Relaxed surfaces of ScTiO (P4/nmm)

Miller indices refer to the conventional cell with roughly a = 3.2 Å, c = 8.0 Å. A slab's termination, or an adsorbate's site, needn't be the most stable one. Unless it was free, the lattice is the bulk crystal's, which may come from another functional.

A (001) slab with CO added as an adsorbate (1 C, 17 O, 16 Sc and 16 Ti atoms, net moment 0.2 μB), relaxed in r2SCAN with the first 24 atoms held:
50
Lattice="4.4682 4.5575 0 -4.4682 4.5575 0 0 0 28.6115" pbc="T T F"
O -1.117 2.279 6.207
O -3.351 4.558 6.207
O 1.117 4.558 6.207
O -1.117 6.836 6.207
Sc 1.117 2.279 6.454
Sc -1.117 4.558 6.454
Sc 3.351 4.558 6.454
Sc 1.117 6.836 6.454
Ti -1.117 2.279 8.398
Ti -3.351 4.558 8.398
Ti 1.117 4.558 8.398
Ti -1.117 6.836 8.398
Ti 1.117 2.279 9.858
Ti -1.117 4.558 9.858
Ti 3.351 4.558 9.858
Ti 1.117 6.836 9.858
Sc -1.117 2.279 11.867
Sc -3.351 4.558 11.867
Sc 1.117 4.558 11.867
Sc -1.117 6.836 11.867
O 1.117 2.279 12.049
O -1.117 4.558 12.049
O 3.351 4.558 12.049
O 1.117 6.836 12.049
O -3.351 4.558 14.036
O -1.117 2.279 14.065
O 1.117 4.558 14.083
O -1.117 6.836 14.065
Sc 1.117 2.293 14.245
Sc -1.105 4.558 14.247
Sc 3.339 4.558 14.247
Sc 1.117 6.822 14.245
Ti -3.35 4.558 16.165
Ti -1.118 2.279 16.257
Ti 1.118 4.558 16.322
Ti -1.118 6.836 16.257
Ti 1.116 2.194 17.729
Ti -1.213 4.558 17.727
Ti 3.449 4.558 17.727
Ti 1.116 6.921 17.729
Sc 1.117 4.558 19.649
Sc -1.117 2.279 19.702
Sc -1.117 6.836 19.702
O 1.117 2.368 19.846
Sc -3.35 4.558 19.832
O -1.053 4.558 19.846
O 3.288 4.558 19.847
O 1.117 6.747 19.846
C -3.325 4.558 22.101
O -3.303 4.558 23.251

A (001) slab with CO added as an adsorbate (1 C, 17 O, 16 Sc and 16 Ti atoms, net moment 0.2 μB), relaxed in r2SCAN with the first 24 atoms held:
50
Lattice="4.4682 4.5575 0 -4.4682 4.5575 0 0 0 28.6115" pbc="T T F"
O -1.117 2.279 6.207
O -3.351 4.558 6.207
O 1.117 4.558 6.207
O -1.117 6.836 6.207
Sc 1.117 2.279 6.454
Sc -1.117 4.558 6.454
Sc 3.351 4.558 6.454
Sc 1.117 6.836 6.454
Ti -1.117 2.279 8.398
Ti -3.351 4.558 8.398
Ti 1.117 4.558 8.398
Ti -1.117 6.836 8.398
Ti 1.117 2.279 9.858
Ti -1.117 4.558 9.858
Ti 3.351 4.558 9.858
Ti 1.117 6.836 9.858
Sc -1.117 2.279 11.867
Sc -3.351 4.558 11.867
Sc 1.117 4.558 11.867
Sc -1.117 6.836 11.867
O 1.117 2.279 12.049
O -1.117 4.558 12.049
O 3.351 4.558 12.049
O 1.117 6.836 12.049
O -3.352 4.558 14.045
O -1.116 6.836 14.04
O -1.115 2.272 14.081
O 1.116 4.563 14.079
Sc 1.106 2.283 14.242
Sc -1.11 4.549 14.241
Sc 3.347 4.57 14.252
Sc 1.125 6.829 14.251
Ti -3.305 4.545 16.196
Ti -1.159 6.846 16.18
Ti -1.113 2.312 16.32
Ti 1.113 4.526 16.303
Ti 1.168 2.219 17.75
Ti 3.429 4.508 17.697
Ti 1.02 6.861 17.703
Ti -1.139 4.643 17.755
Sc -1.088 2.292 19.651
Sc 1.107 4.555 19.677
O 3.281 4.67 19.752
O 1.235 6.767 19.754
O 1.097 2.308 19.859
O -1.107 4.51 19.862
Sc -3.441 4.436 20
Sc -1.057 6.912 19.972
C -0.103 7.859 21.721
O -3.79 4.092 22.194

A (001) slab (16 O, 16 Sc and 16 Ti atoms), relaxed in r2SCAN with the first 24 atoms held:
48
Lattice="4.4682 4.5575 0 -4.4682 4.5575 0 0 0 28.6115" pbc="T T F"
O -1.117 2.279 6.207
O -3.351 4.558 6.207
O 1.117 4.558 6.207
O -1.117 6.836 6.207
Sc 1.117 2.279 6.454
Sc -1.117 4.558 6.454
Sc 3.351 4.558 6.454
Sc 1.117 6.836 6.454
Ti -1.117 2.279 8.398
Ti -3.351 4.558 8.398
Ti 1.117 4.558 8.398
Ti -1.117 6.836 8.398
Ti 1.117 2.279 9.858
Ti -1.117 4.558 9.858
Ti 3.351 4.558 9.858
Ti 1.117 6.836 9.858
Sc -1.117 2.279 11.867
Sc -3.351 4.558 11.867
Sc 1.117 4.558 11.867
Sc -1.117 6.836 11.867
O 1.117 2.279 12.049
O -1.117 4.558 12.049
O 3.351 4.558 12.049
O 1.117 6.836 12.049
O -1.106 2.279 14.065
O -3.362 4.558 14.064
O 1.106 4.558 14.065
O -1.106 6.837 14.064
Sc 1.114 2.28 14.247
Sc -1.114 4.558 14.247
Sc 3.354 4.558 14.247
Sc 1.114 6.837 14.247
Ti -1.224 2.277 16.253
Ti -3.244 4.56 16.253
Ti 1.224 4.56 16.253
Ti -1.224 6.835 16.253
Ti 0.998 2.282 17.702
Ti -0.997 4.556 17.702
Ti 3.472 4.555 17.703
Ti 0.996 6.839 17.703
Sc -1.115 2.278 19.643
Sc -3.353 4.558 19.642
Sc 1.115 4.558 19.642
Sc -1.115 6.836 19.641
O 1.133 2.279 19.888
O -1.133 4.557 19.887
O 3.335 4.559 19.888
O 1.134 6.837 19.888
